Relaxed structures from a DFT study of interstitial Al at the Si core of the basal 90° Shockley partial in SiC (P63mc)

They can include metastable forms and reference structures, such as a clean host or a free molecule. Learned potentials proposed many of the starting structures, and made any amorphous part.

The defect in the perfect supercell (AlC448Si448, charge -1, net moment 0.1 μB), relaxed in r2SCAN:
897
Lattice="18.6574 -20.1532 -1.5388 18.6574 20.1532 1.5388 0 0 12.3107" pbc="T T T"
Si 17.763 -17.585 0
C 17.765 -15.703 -0.002
Si 15.987 -15.094 -0.002
Si 21.331 -15.091 -0.002
C 15.99 -13.21 0
C 21.327 -13.207 -0.001
Si 14.213 -12.585 0
Si 19.549 -12.579 0
Si 24.88 -12.589 -0.001
C 14.216 -10.693 0.001
C 19.549 -10.688 0.001
C 24.879 -10.695 0.001
Si 10.662 -10.075 0.001
Si 15.992 -10.068 0.001
Si 21.326 -10.067 0.001
Si 26.656 -10.075 0
C 10.664 -8.188 0
C 15.993 -8.181 0
C 21.325 -8.181 0
C 26.655 -8.187 0
Si 7.112 -7.563 -0.002
Si 12.439 -7.554 0
Si 17.77 -7.551 0
Si 23.102 -7.553 0
Si 28.432 -7.558 0
C 7.119 -5.668 -0.005
C 12.44 -5.661 -0.001
C 17.769 -5.658 -0.001
C 23.1 -5.659 -0.001
C 28.429 -5.663 -0.002
Si 5.34 -5.051 -0.001
Si 10.664 -5.039 -0.001
Si 15.993 -5.036 -0.001
Si 21.324 -5.036 -0.001
Si 26.653 -5.038 -0.002
Si 31.979 -5.044 -0.004
C 5.351 -3.156 -0.008
C 10.665 -3.15 -0.001
C 31.964 -3.152 -0.011
C 15.993 -3.148 0
C 21.323 -3.148 0
C 26.651 -3.15 0
Si 3.581 -2.52 -0.005
Si 8.888 -2.52 -0.001
Si 14.216 -2.518 0
Si 19.547 -2.518 0
Si 24.876 -2.518 0
Si 30.196 -2.519 -0.005
C 3.553 -0.619 0.003
C 8.887 -0.624 0.001
C 14.217 -0.625 0.001
C 19.548 -0.625 0.001
C 24.878 -0.625 0.001
C 30.206 -0.623 0.001
C 35.568 -0.625 0.029
Si 5.334 0.004 0.002
Si 10.663 -0.001 0
Si 15.994 -0.002 0.001
Si 21.325 -0.002 0.001
Si 26.655 -0.001 0.001
Si 31.981 0.002 0
Si 20.452 -17.591 1.54
C 15.103 -15.724 1.539
C 20.439 -15.706 1.537
Si 18.657 -15.09 1.542
C 13.326 -13.219 1.539
C 18.659 -13.206 1.539
C 23.991 -13.217 1.539
Si 16.88 -12.58 1.539
Si 22.216 -12.582 1.54
C 11.551 -10.698 1.54
C 16.882 -10.689 1.54
C 22.215 -10.69 1.54
Si 13.327 -10.071 1.54
Si 18.66 -10.066 1.54
Si 23.992 -10.071 1.54
C 8 -8.192 1.539
C 13.328 -8.184 1.539
C 18.659 -8.18 1.539
C 23.99 -8.183 1.539
C 29.319 -8.19 1.539
Si 9.775 -7.558 1.539
Si 15.104 -7.552 1.539
Si 20.436 -7.551 1.539
Si 25.767 -7.555 1.538
C 9.777 -5.664 1.538
C 15.104 -5.659 1.538
C 20.435 -5.658 1.538
C 25.765 -5.661 1.537
C 31.092 -5.666 1.537
Si 8 -5.043 1.538
Si 13.328 -5.037 1.538
Si 18.658 -5.035 1.538
Si 23.989 -5.037 1.538
Si 29.317 -5.04 1.537
C 8.003 -3.152 1.539
C 13.328 -3.149 1.539
C 18.658 -3.148 1.539
C 23.988 -3.149 1.539
C 29.314 -3.15 1.539
Si 6.225 -2.524 1.539
Si 11.551 -2.519 1.539
Si 16.881 -2.518 1.539
Si 22.212 -2.519 1.539
Si 27.539 -2.519 1.539
Si 32.831 -2.539 1.539
C 6.222 -0.625 1.54
C 11.552 -0.625 1.54
C 16.882 -0.625 1.54
C 22.213 -0.625 1.54
C 27.543 -0.624 1.54
C 32.864 -0.631 1.541
C 0.879 -0.34 1.541
Si 2.673 0.029 1.54
Si 7.998 0 1.539
Si 13.328 -0.001 1.539
Si 18.659 -0.002 1.54
Si 23.99 -0.001 1.54
Si 29.318 0.001 1.54
Si 34.616 0.035 1.54
C 2.683 1.927 1.538
C 7.998 1.89 1.538
C 13.328 1.886 1.539
C 18.659 1.885 1.539
C 23.99 1.886 1.539
C 29.321 1.89 1.539
C 34.65 1.912 1.539
Si 4.454 2.542 1.538
Si 9.775 2.519 1.538
Si 15.104 2.516 1.538
Si 20.436 2.515 1.539
Si 25.767 2.517 1.539
Si 31.096 2.523 1.539
C 4.45 4.434 1.537
C 9.774 4.414 1.537
C 15.104 4.409 1.537
C 20.435 4.407 1.538
C 25.767 4.411 1.538
C 31.097 4.418 1.537
Si 7.999 5.04 1.537
Si 13.327 5.033 1.537
Si 18.658 5.031 1.538
Si 23.99 5.032 1.538
Si 29.319 5.039 1.538
C 7.998 6.929 1.538
C 13.327 6.92 1.538
C 18.659 6.916 1.538
C 23.992 6.919 1.538
C 29.32 6.928 1.539
Si 16.882 7.547 1.538
Si 22.214 7.547 1.538
Si 11.551 7.554 1.538
Si 27.543 7.556 1.539
C 11.549 9.448 1.539
C 16.881 9.438 1.539
C 22.217 9.437 1.537
C 27.544 9.45 1.539
Si 13.326 10.069 1.539
Si 18.66 10.06 1.538
Si 23.993 10.063 1.536
C 18.66 11.943 1.538
C 23.997 11.947 1.532
C 13.323 11.956 1.538
Si 15.101 12.577 1.535
Si 20.447 12.556 1.526
C 20.47 14.425 1.506
C 15.09 14.47 1.525
C 18.604 17.017 1.522
Si 16.778 17.575 1.498
Si 18.701 -19.993 1.601
C 18.647 -18.158 1.568
Si 18.686 15.072 1.598
Si 17.759 -17.579 3.102
C 17.762 -15.699 3.087
Si 15.986 -15.093 3.08
Si 21.328 -15.097 3.079
C 15.99 -13.209 3.078
C 21.326 -13.211 3.079
Si 14.213 -12.585 3.078
Si 19.549 -12.58 3.079
Si 24.88 -12.589 3.078
C 14.216 -10.693 3.079
C 19.549 -10.688 3.079
C 24.879 -10.696 3.079
Si 10.662 -10.076 3.079
Si 15.993 -10.068 3.079
Si 21.326 -10.067 3.079
Si 26.656 -10.075 3.078
C 10.664 -8.188 3.078
C 15.993 -8.181 3.078
C 21.325 -8.181 3.078
C 26.655 -8.187 3.078
Si 7.112 -7.563 3.079
Si 12.439 -7.555 3.078
Si 17.77 -7.551 3.078
Si 23.102 -7.552 3.077
Si 28.432 -7.558 3.078
C 7.119 -5.668 3.08
C 12.44 -5.661 3.077
C 17.769 -5.658 3.076
C 23.1 -5.659 3.076
C 28.429 -5.663 3.077
Si 5.34 -5.051 3.076
Si 10.663 -5.039 3.077
Si 15.993 -5.036 3.077
Si 21.324 -5.036 3.076
Si 26.653 -5.038 3.077
Si 31.979 -5.044 3.079
C 5.351 -3.156 3.085
C 10.665 -3.15 3.078
C 31.964 -3.151 3.089
C 15.993 -3.148 3.078
C 21.323 -3.148 3.077
C 26.651 -3.15 3.078
Si 3.58 -2.52 3.082
Si 8.888 -2.52 3.078
Si 14.216 -2.518 3.078
Si 19.547 -2.518 3.078
Si 24.876 -2.519 3.078
Si 30.196 -2.519 3.084
C 3.553 -0.619 3.076
C 8.887 -0.625 3.078
C 14.217 -0.625 3.078
C 19.548 -0.625 3.078
C 24.878 -0.625 3.079
C 30.206 -0.623 3.081
C 35.569 -0.627 3.053
Si 5.334 0.004 3.076
Si 10.663 -0.001 3.078
Si 15.994 -0.002 3.078
Si 21.325 -0.002 3.079
Si 26.655 -0.001 3.079
Si 31.981 0.002 3.081
C 5.335 1.895 3.077
C 10.663 1.887 3.078
C 15.993 1.885 3.078
C 21.325 1.885 3.078
C 26.655 1.887 3.078
C 31.986 1.892 3.079
Si 7.112 2.522 3.078
Si 12.44 2.517 3.077
Si 17.77 2.515 3.078
Si 23.102 2.516 3.078
Si 28.431 2.519 3.078
Si 33.758 2.536 3.082
C 7.11 4.418 3.076
C 12.438 4.411 3.076
C 17.77 4.408 3.076
C 23.101 4.408 3.077
C 28.432 4.414 3.076
Si 5.336 5.049 3.077
Si 10.662 5.036 3.076
Si 15.992 5.032 3.077
Si 21.324 5.03 3.077
Si 26.654 5.036 3.077
Si 31.982 5.046 3.077
C 10.662 6.924 3.077
C 15.992 6.918 3.077
C 21.325 6.916 3.077
C 26.656 6.923 3.078
Si 14.214 7.548 3.078
Si 19.548 7.547 3.078
Si 8.887 7.559 3.077
Si 24.879 7.551 3.078
Si 30.207 7.561 3.078
C 14.211 9.439 3.078
C 19.55 9.437 3.078
C 24.881 9.444 3.079
C 8.886 9.453 3.078
Si 10.663 10.074 3.078
Si 15.988 10.057 3.078
Si 21.329 10.058 3.078
Si 26.655 10.073 3.078
C 15.981 11.935 3.077
C 21.335 11.94 3.078
Si 12.439 12.591 3.077
Si 17.758 12.559 3.077
Si 23.12 12.566 3.078
C 17.713 14.43 3.076
C 23.143 14.442 3.077
Si 21.353 15.015 3.076
Si 15.956 15.071 3.077
Si 19.696 16.711 3.076
C 21.482 16.939 3.077
C 15.92 16.957 3.078
Al 18.258 18.487 3.08
Si 18.661 -20.137 4.625
C 18.657 -18.246 4.619
Si 20.438 -17.619 4.617
C 15.101 -15.729 4.616
C 20.434 -15.724 4.614
Si 18.659 -15.091 4.62
C 13.327 -13.221 4.616
C 18.661 -13.207 4.619
C 23.991 -13.22 4.616
Si 16.882 -12.582 4.617
Si 22.216 -12.584 4.617
C 11.552 -10.698 4.618
C 16.883 -10.689 4.618
C 22.215 -10.691 4.618
Si 13.327 -10.072 4.618
Si 18.66 -10.066 4.618
Si 23.992 -10.071 4.617
C 8.001 -8.192 4.619
C 13.328 -8.184 4.617
C 18.659 -8.18 4.617
C 23.99 -8.184 4.616
C 29.318 -8.19 4.617
Si 9.776 -7.558 4.617
Si 15.104 -7.552 4.617
Si 20.436 -7.551 4.616
Si 25.767 -7.555 4.616
C 9.778 -5.663 4.617
C 15.105 -5.659 4.615
C 20.435 -5.658 4.615
C 25.764 -5.661 4.615
C 31.09 -5.666 4.618
Si 8.001 -5.041 4.617
Si 13.328 -5.037 4.616
Si 18.658 -5.035 4.615
Si 23.988 -5.037 4.615
Si 29.315 -5.04 4.617
C 8.005 -3.151 4.62
C 29.31 -3.151 4.62
C 13.329 -3.149 4.617
C 18.658 -3.148 4.616
C 23.987 -3.149 4.616
Si 6.228 -2.522 4.619
Si 11.552 -2.519 4.617
Si 16.881 -2.518 4.617
Si 22.211 -2.518 4.616
Si 27.537 -2.52 4.618
Si 32.846 -2.523 4.627
C 0.899 -0.594 4.621
C 6.221 -0.624 4.617
C 11.552 -0.625 4.617
C 16.882 -0.625 4.617
C 22.213 -0.625 4.617
C 27.543 -0.625 4.619
C 32.884 -0.624 4.613
Si 2.681 0.014 4.619
Si 7.998 0 4.617
Si 13.328 -0.001 4.617
Si 18.659 -0.002 4.617
Si 23.99 -0.001 4.618
Si 29.319 0.001 4.619
Si 34.658 0.013 4.622
C 2.67 1.905 4.616
C 7.999 1.89 4.617
C 13.328 1.886 4.617
C 18.659 1.885 4.617
C 23.99 1.886 4.617
C 29.32 1.889 4.617
C 34.653 1.905 4.618
Si 4.449 2.53 4.616
Si 9.775 2.519 4.616
Si 15.105 2.516 4.616
Si 20.436 2.515 4.617
Si 25.767 2.517 4.617
Si 31.095 2.523 4.618
C 4.445 4.425 4.614
C 9.774 4.414 4.615
C 15.104 4.409 4.616
C 20.436 4.408 4.615
C 25.767 4.411 4.615
C 31.096 4.418 4.615
Si 7.999 5.04 4.615
Si 13.327 5.033 4.616
Si 18.658 5.031 4.616
Si 23.99 5.032 4.616
Si 29.318 5.039 4.616
C 7.998 6.929 4.616
C 13.327 6.92 4.617
C 18.659 6.916 4.617
C 23.991 6.919 4.617
C 29.32 6.928 4.617
Si 16.882 7.547 4.617
Si 22.214 7.547 4.617
Si 11.551 7.554 4.617
Si 27.543 7.556 4.617
C 11.549 9.448 4.618
C 16.881 9.438 4.617
C 22.217 9.437 4.619
C 27.544 9.45 4.618
Si 13.326 10.068 4.617
Si 18.66 10.06 4.618
Si 23.993 10.063 4.621
C 18.66 11.943 4.617
C 23.998 11.947 4.623
C 13.323 11.956 4.617
Si 15.102 12.577 4.619
Si 20.447 12.556 4.629
C 20.469 14.425 4.647
C 15.09 14.47 4.627
Si 18.685 15.072 4.555
C 18.604 17.017 4.632
Si 16.777 17.572 4.658
C 17.774 14.479 6.144
C 21.316 17.004 6.143
Si 19.539 17.653 6.146
Si 17.769 -17.617 6.155
C 17.768 -15.722 6.153
Si 15.99 -15.102 6.154
Si 21.325 -15.103 6.153
C 15.993 -13.215 6.155
C 21.326 -13.215 6.155
Si 14.215 -12.588 6.155
Si 19.55 -12.578 6.155
Si 24.88 -12.59 6.155
C 14.217 -10.695 6.156
C 19.55 -10.687 6.156
C 24.879 -10.697 6.156
Si 10.663 -10.075 6.157
Si 15.993 -10.068 6.156
Si 21.327 -10.067 6.156
Si 26.656 -10.075 6.156
C 10.665 -8.188 6.156
C 15.993 -8.181 6.155
C 21.325 -8.18 6.155
C 26.654 -8.187 6.155
Si 7.111 -7.56 6.156
Si 12.44 -7.554 6.155
Si 17.77 -7.551 6.155
Si 23.102 -7.552 6.155
Si 28.431 -7.558 6.155
C 7.112 -5.665 6.155
C 12.441 -5.66 6.155
C 17.77 -5.658 6.154
C 23.1 -5.659 6.154
C 28.427 -5.664 6.155
Si 5.334 -5.042 6.154
Si 10.664 -5.038 6.155
Si 15.993 -5.036 6.154
Si 21.323 -5.035 6.154
Si 26.652 -5.038 6.154
Si 31.982 -5.045 6.156
C 5.33 -3.151 6.154
C 31.972 -3.153 6.162
C 10.665 -3.15 6.156
C 15.993 -3.148 6.155
C 21.323 -3.148 6.155
C 26.649 -3.15 6.156
Si 3.552 -2.519 6.151
Si 8.889 -2.519 6.157
Si 14.217 -2.518 6.155
Si 19.547 -2.518 6.155
Si 24.875 -2.518 6.156
Si 30.2 -2.52 6.158
C 3.558 -0.62 6.157
C 8.887 -0.624 6.156
C 14.217 -0.625 6.156
C 19.548 -0.625 6.156
C 24.878 -0.625 6.157
C 30.212 -0.624 6.156
C 35.544 -0.621 6.154
Si 5.336 0.002 6.156
Si 10.664 -0.001 6.156
Si 15.994 -0.002 6.156
Si 21.325 -0.002 6.156
Si 26.655 -0.001 6.157
Si 31.989 0.002 6.157
C 5.333 1.892 6.155
C 10.663 1.888 6.155
C 15.993 1.885 6.155
C 21.325 1.885 6.155
C 26.655 1.887 6.156
C 31.985 1.891 6.156
Si 7.111 2.521 6.155
Si 12.44 2.517 6.155
Si 17.77 2.515 6.155
Si 23.101 2.515 6.155
Si 28.431 2.519 6.156
Si 33.758 2.528 6.158
C 7.109 4.417 6.154
C 12.439 4.411 6.155
C 17.769 4.408 6.154
C 23.101 4.409 6.154
C 28.431 4.414 6.154
Si 5.334 5.045 6.154
Si 10.663 5.037 6.154
Si 15.993 5.032 6.155
Si 21.324 5.031 6.155
Si 26.654 5.035 6.154
Si 31.982 5.044 6.155
C 10.662 6.925 6.155
C 15.993 6.919 6.156
C 21.325 6.917 6.156
C 26.656 6.923 6.156
Si 19.548 7.547 6.156
Si 8.887 7.559 6.155
Si 14.216 7.552 6.155
Si 24.879 7.551 6.157
Si 30.207 7.561 6.156
C 14.216 9.445 6.156
C 19.549 9.439 6.158
C 24.882 9.443 6.159
C 8.886 9.453 6.156
Si 10.663 10.075 6.156
Si 15.995 10.065 6.157
Si 21.33 10.056 6.162
Si 26.656 10.073 6.157
C 21.333 11.935 6.166
C 15.994 11.951 6.157
Si 12.438 12.591 6.156
Si 17.773 12.588 6.155
Si 23.103 12.584 6.157
C 23.108 14.483 6.157
Si 15.994 15.082 6.159
Si 21.326 15.098 6.157
C 15.956 16.979 6.194
Si 18.661 -20.137 7.689
C 18.657 -18.246 7.691
Si 20.438 -17.619 7.692
C 15.101 -15.729 7.69
C 20.434 -15.724 7.692
Si 18.658 -15.091 7.687
C 13.327 -13.22 7.694
C 18.661 -13.207 7.691
C 23.991 -13.22 7.693
Si 16.882 -12.582 7.693
Si 22.216 -12.584 7.693
C 11.552 -10.698 7.695
C 16.883 -10.69 7.695
C 22.215 -10.691 7.694
Si 13.328 -10.072 7.695
Si 18.66 -10.066 7.695
Si 23.992 -10.071 7.694
C 8 -8.191 7.694
C 13.329 -8.184 7.694
C 18.659 -8.18 7.694
C 23.99 -8.184 7.694
C 29.319 -8.19 7.694
Si 9.775 -7.557 7.694
Si 15.105 -7.552 7.694
Si 20.436 -7.551 7.694
Si 25.766 -7.555 7.694
C 9.776 -5.662 7.693
C 15.105 -5.659 7.693
C 20.434 -5.658 7.693
C 25.763 -5.661 7.693
C 31.091 -5.667 7.693
Si 7.999 -5.039 7.693
Si 13.329 -5.037 7.693
Si 18.658 -5.035 7.693
Si 23.988 -5.037 7.693
Si 29.316 -5.04 7.693
C 29.311 -3.151 7.694
C 7.998 -3.15 7.694
C 13.329 -3.149 7.694
C 18.658 -3.148 7.694
C 23.986 -3.149 7.694
Si 6.218 -2.52 7.694
Si 11.553 -2.519 7.694
Si 16.881 -2.518 7.694
Si 22.211 -2.518 7.694
Si 27.537 -2.519 7.694
Si 32.869 -2.524 7.694
C 0.892 -0.617 7.696
C 6.223 -0.624 7.695
C 11.552 -0.624 7.695
C 16.882 -0.625 7.695
C 22.213 -0.625 7.695
C 27.545 -0.625 7.696
C 32.877 -0.625 7.696
Si 2.67 0.007 7.695
Si 7.999 0 7.695
Si 13.328 -0.001 7.695
Si 18.659 -0.002 7.695
Si 23.989 -0.001 7.695
Si 29.322 0 7.696
Si 34.65 0.006 7.696
C 2.667 1.898 7.694
C 7.998 1.889 7.694
C 13.328 1.887 7.694
C 18.659 1.885 7.694
C 23.99 1.886 7.694
C 29.32 1.889 7.695
C 34.651 1.896 7.694
Si 4.446 2.526 7.693
Si 9.775 2.519 7.694
Si 15.105 2.516 7.694
Si 20.436 2.515 7.694
Si 25.766 2.517 7.694
Si 31.095 2.522 7.694
C 4.443 4.421 7.692
C 9.774 4.414 7.693
C 15.104 4.41 7.693
C 20.435 4.407 7.693
C 25.767 4.411 7.693
C 31.094 4.417 7.692
Si 7.998 5.04 7.693
Si 13.328 5.035 7.693
Si 18.658 5.031 7.693
Si 23.99 5.032 7.694
Si 29.318 5.039 7.693
C 7.998 6.928 7.694
C 13.328 6.922 7.694
C 18.659 6.918 7.695
C 23.991 6.918 7.695
C 29.32 6.928 7.694
Si 22.215 7.547 7.696
Si 11.552 7.556 7.694
Si 16.883 7.55 7.694
Si 27.543 7.557 7.695
C 11.551 9.449 7.695
C 16.884 9.443 7.695
C 22.218 9.437 7.699
C 27.546 9.45 7.696
Si 13.329 10.071 7.694
Si 18.661 10.068 7.695
Si 23.992 10.069 7.696
C 13.327 11.959 7.694
C 18.661 11.956 7.695
C 23.993 11.958 7.696
Si 15.105 12.585 7.696
Si 20.439 12.586 7.694
C 15.101 14.479 7.697
C 20.437 14.485 7.695
Si 18.659 15.109 7.679
C 18.657 17.008 7.686
Si 16.881 17.633 7.703
Si 17.759 -17.578 9.207
C 17.763 -15.698 9.22
Si 15.986 -15.093 9.227
Si 21.328 -15.097 9.228
C 15.99 -13.209 9.232
C 21.326 -13.211 9.231
Si 14.213 -12.585 9.233
Si 19.549 -12.58 9.231
Si 24.88 -12.589 9.232
C 14.216 -10.693 9.234
C 19.549 -10.688 9.234
C 24.879 -10.696 9.233
Si 10.663 -10.075 9.233
Si 15.993 -10.068 9.234
Si 21.326 -10.067 9.233
Si 26.656 -10.075 9.233
C 10.665 -8.188 9.233
C 15.993 -8.181 9.233
C 21.325 -8.181 9.233
C 26.654 -8.187 9.233
Si 7.111 -7.56 9.232
Si 12.44 -7.554 9.233
Si 17.77 -7.551 9.233
Si 23.102 -7.552 9.232
Si 28.431 -7.558 9.232
C 7.112 -5.664 9.231
C 12.441 -5.661 9.231
C 17.77 -5.658 9.232
C 23.1 -5.659 9.232
C 28.427 -5.664 9.231
Si 5.334 -5.042 9.232
Si 10.664 -5.038 9.231
Si 15.993 -5.036 9.232
Si 21.323 -5.036 9.232
Si 26.652 -5.038 9.231
Si 31.983 -5.045 9.229
C 5.33 -3.151 9.233
C 31.972 -3.154 9.226
C 10.665 -3.15 9.232
C 15.993 -3.148 9.233
C 21.323 -3.148 9.233
C 26.649 -3.15 9.232
Si 3.552 -2.518 9.237
Si 8.889 -2.519 9.231
Si 14.217 -2.518 9.233
Si 19.547 -2.518 9.233
Si 24.875 -2.518 9.233
Si 30.201 -2.52 9.231
C 3.559 -0.619 9.233
C 8.887 -0.624 9.234
C 14.217 -0.624 9.234
C 19.547 -0.625 9.234
C 24.878 -0.625 9.234
C 30.212 -0.624 9.236
C 35.544 -0.621 9.239
Si 5.336 0.002 9.233
Si 10.663 -0.001 9.233
Si 15.994 -0.002 9.234
Si 21.324 -0.002 9.234
Si 26.655 -0.001 9.234
Si 31.989 0.002 9.235
C 5.334 1.893 9.232
C 10.663 1.888 9.233
C 15.993 1.885 9.233
C 21.324 1.885 9.233
C 26.655 1.887 9.233
C 31.985 1.891 9.233
Si 7.111 2.521 9.232
Si 12.44 2.517 9.233
Si 17.77 2.515 9.233
Si 23.101 2.515 9.233
Si 28.431 2.519 9.233
Si 33.759 2.529 9.23
C 7.109 4.417 9.231
C 12.439 4.412 9.232
C 17.769 4.408 9.232
C 23.101 4.408 9.232
C 28.431 4.414 9.232
Si 5.334 5.045 9.231
Si 10.663 5.037 9.232
Si 15.993 5.033 9.232
Si 21.323 5.03 9.232
Si 26.654 5.036 9.232
Si 31.982 5.044 9.23
C 10.663 6.925 9.232
C 15.993 6.92 9.233
C 21.324 6.916 9.233
C 26.656 6.924 9.233
Si 19.548 7.55 9.233
Si 8.887 7.559 9.232
Si 14.217 7.553 9.233
Si 24.879 7.552 9.233
Si 30.207 7.561 9.233
C 14.218 9.447 9.234
C 19.55 9.443 9.234
C 24.882 9.446 9.234
C 8.886 9.453 9.233
Si 10.664 10.075 9.234
Si 15.997 10.069 9.233
Si 21.328 10.067 9.234
Si 26.657 10.074 9.234
C 15.997 11.956 9.233
C 21.328 11.956 9.233
Si 12.439 12.591 9.233
Si 17.774 12.593 9.233
Si 23.103 12.591 9.233
C 17.773 14.492 9.232
C 23.102 14.488 9.232
Si 15.993 15.107 9.232
Si 21.322 15.111 9.232
C 15.99 17.002 9.233
C 21.322 17.005 9.233
Si 19.544 17.635 9.233
Si 18.701 -19.993 10.714
C 18.647 -18.158 10.742
Si 20.452 -17.591 10.77
C 15.103 -15.725 10.768
C 20.439 -15.706 10.769
Si 18.657 -15.089 10.766
C 13.326 -13.219 10.772
C 18.659 -13.206 10.771
C 23.991 -13.217 10.77
Si 16.88 -12.58 10.771
Si 22.216 -12.582 10.77
C 11.552 -10.698 10.773
C 16.882 -10.689 10.773
C 22.215 -10.69 10.772
Si 13.327 -10.071 10.773
Si 18.66 -10.066 10.773
Si 23.992 -10.071 10.772
C 8.001 -8.192 10.77
C 13.328 -8.184 10.772
C 18.659 -8.18 10.772
C 23.99 -8.184 10.771
C 29.318 -8.19 10.771
Si 9.776 -7.558 10.771
Si 15.104 -7.552 10.772
Si 20.436 -7.551 10.772
Si 25.767 -7.555 10.771
C 9.778 -5.663 10.769
C 15.105 -5.659 10.771
C 20.435 -5.658 10.771
C 25.764 -5.661 10.77
C 31.09 -5.666 10.767
Si 8.001 -5.041 10.769
Si 13.328 -5.037 10.771
Si 18.658 -5.035 10.771
Si 23.988 -5.037 10.771
Si 29.315 -5.04 10.769
C 8.005 -3.151 10.768
C 29.31 -3.151 10.769
C 13.329 -3.149 10.771
C 18.658 -3.148 10.772
C 23.987 -3.149 10.772
Si 6.228 -2.522 10.769
Si 11.552 -2.519 10.771
Si 16.881 -2.518 10.772
Si 22.211 -2.518 10.772
Si 27.537 -2.52 10.77
Si 32.846 -2.523 10.762
C 0.899 -0.593 10.77
C 6.222 -0.624 10.773
C 11.552 -0.625 10.773
C 16.882 -0.625 10.773
C 22.213 -0.625 10.773
C 27.543 -0.625 10.773
C 32.883 -0.625 10.779
Si 2.681 0.014 10.771
Si 7.998 0 10.773
Si 13.328 -0.001 10.773
Si 18.659 -0.002 10.773
Si 23.99 -0.001 10.773
Si 29.319 0.001 10.772
Si 34.656 0.014 10.77
C 2.67 1.906 10.772
C 7.999 1.89 10.771
C 13.328 1.886 10.772
C 18.659 1.885 10.772
C 23.99 1.886 10.772
C 29.32 1.889 10.772
C 34.653 1.906 10.77
Si 4.449 2.53 10.771
Si 9.775 2.519 10.771
Si 15.105 2.516 10.771
Si 20.436 2.515 10.772
Si 25.767 2.517 10.772
Si 31.095 2.523 10.771
C 4.445 4.425 10.77
C 9.774 4.414 10.77
C 15.104 4.409 10.77
C 20.435 4.407 10.771
C 25.767 4.411 10.771
C 31.096 4.417 10.77
Si 7.999 5.04 10.77
Si 13.328 5.035 10.77
Si 18.658 5.031 10.771
Si 23.99 5.032 10.771
Si 29.318 5.039 10.771
C 7.998 6.929 10.771
C 13.328 6.922 10.771
C 18.659 6.918 10.771
C 23.992 6.918 10.771
C 29.32 6.928 10.772
Si 22.215 7.547 10.77
Si 11.552 7.555 10.771
Si 16.883 7.55 10.771
Si 27.543 7.556 10.772
C 11.551 9.449 10.772
C 16.884 9.443 10.772
C 22.218 9.437 10.768
C 27.546 9.45 10.772
Si 13.329 10.071 10.773
Si 18.661 10.069 10.772
Si 23.992 10.069 10.771
C 13.327 11.959 10.771
C 18.661 11.956 10.771
C 23.994 11.958 10.77
Si 15.106 12.585 10.77
Si 20.439 12.586 10.772
C 15.101 14.479 10.766
C 20.437 14.485 10.768
Si 18.659 15.109 10.784
C 18.657 17.008 10.779
Si 16.881 17.633 10.764
C 5.335 1.895 12.31
C 10.663 1.887 12.31
C 15.993 1.885 12.311
C 21.325 1.885 12.311
C 26.655 1.887 12.311
C 31.987 1.892 12.311
Si 7.112 2.522 12.31
Si 12.44 2.517 12.31
Si 17.77 2.515 12.31
Si 23.101 2.515 12.311
Si 28.432 2.519 12.311
Si 33.758 2.536 12.306
C 7.11 4.418 12.308
C 12.438 4.411 12.309
C 17.769 4.408 12.309
C 23.101 4.408 12.309
C 28.432 4.414 12.309
Si 5.336 5.049 12.308
Si 10.662 5.037 12.309
Si 15.993 5.032 12.309
Si 21.324 5.031 12.309
Si 26.655 5.035 12.309
Si 31.982 5.046 12.309
C 10.662 6.925 12.31
C 15.993 6.919 12.309
C 21.325 6.917 12.309
C 26.656 6.923 12.31
Si 19.548 7.547 12.309
Si 8.887 7.559 12.31
Si 14.216 7.552 12.31
Si 24.879 7.551 12.309
Si 30.207 7.561 12.311
C 14.216 9.445 12.311
C 19.549 9.439 12.309
C 24.882 9.443 12.309
C 8.886 9.453 12.311
Si 10.663 10.075 12.311
Si 15.995 10.065 12.311
Si 21.33 10.056 12.305
Si 26.656 10.073 12.31
C 21.333 11.934 12.3
C 15.994 11.951 12.309
Si 12.438 12.591 12.309
Si 17.773 12.588 12.31
Si 23.103 12.584 12.309
C 17.774 14.479 12.319
C 23.108 14.484 12.307
Si 15.994 15.082 12.305
Si 21.327 15.099 12.307
C 15.956 16.978 12.273
C 21.316 17.004 12.322
Si 19.539 17.653 12.319
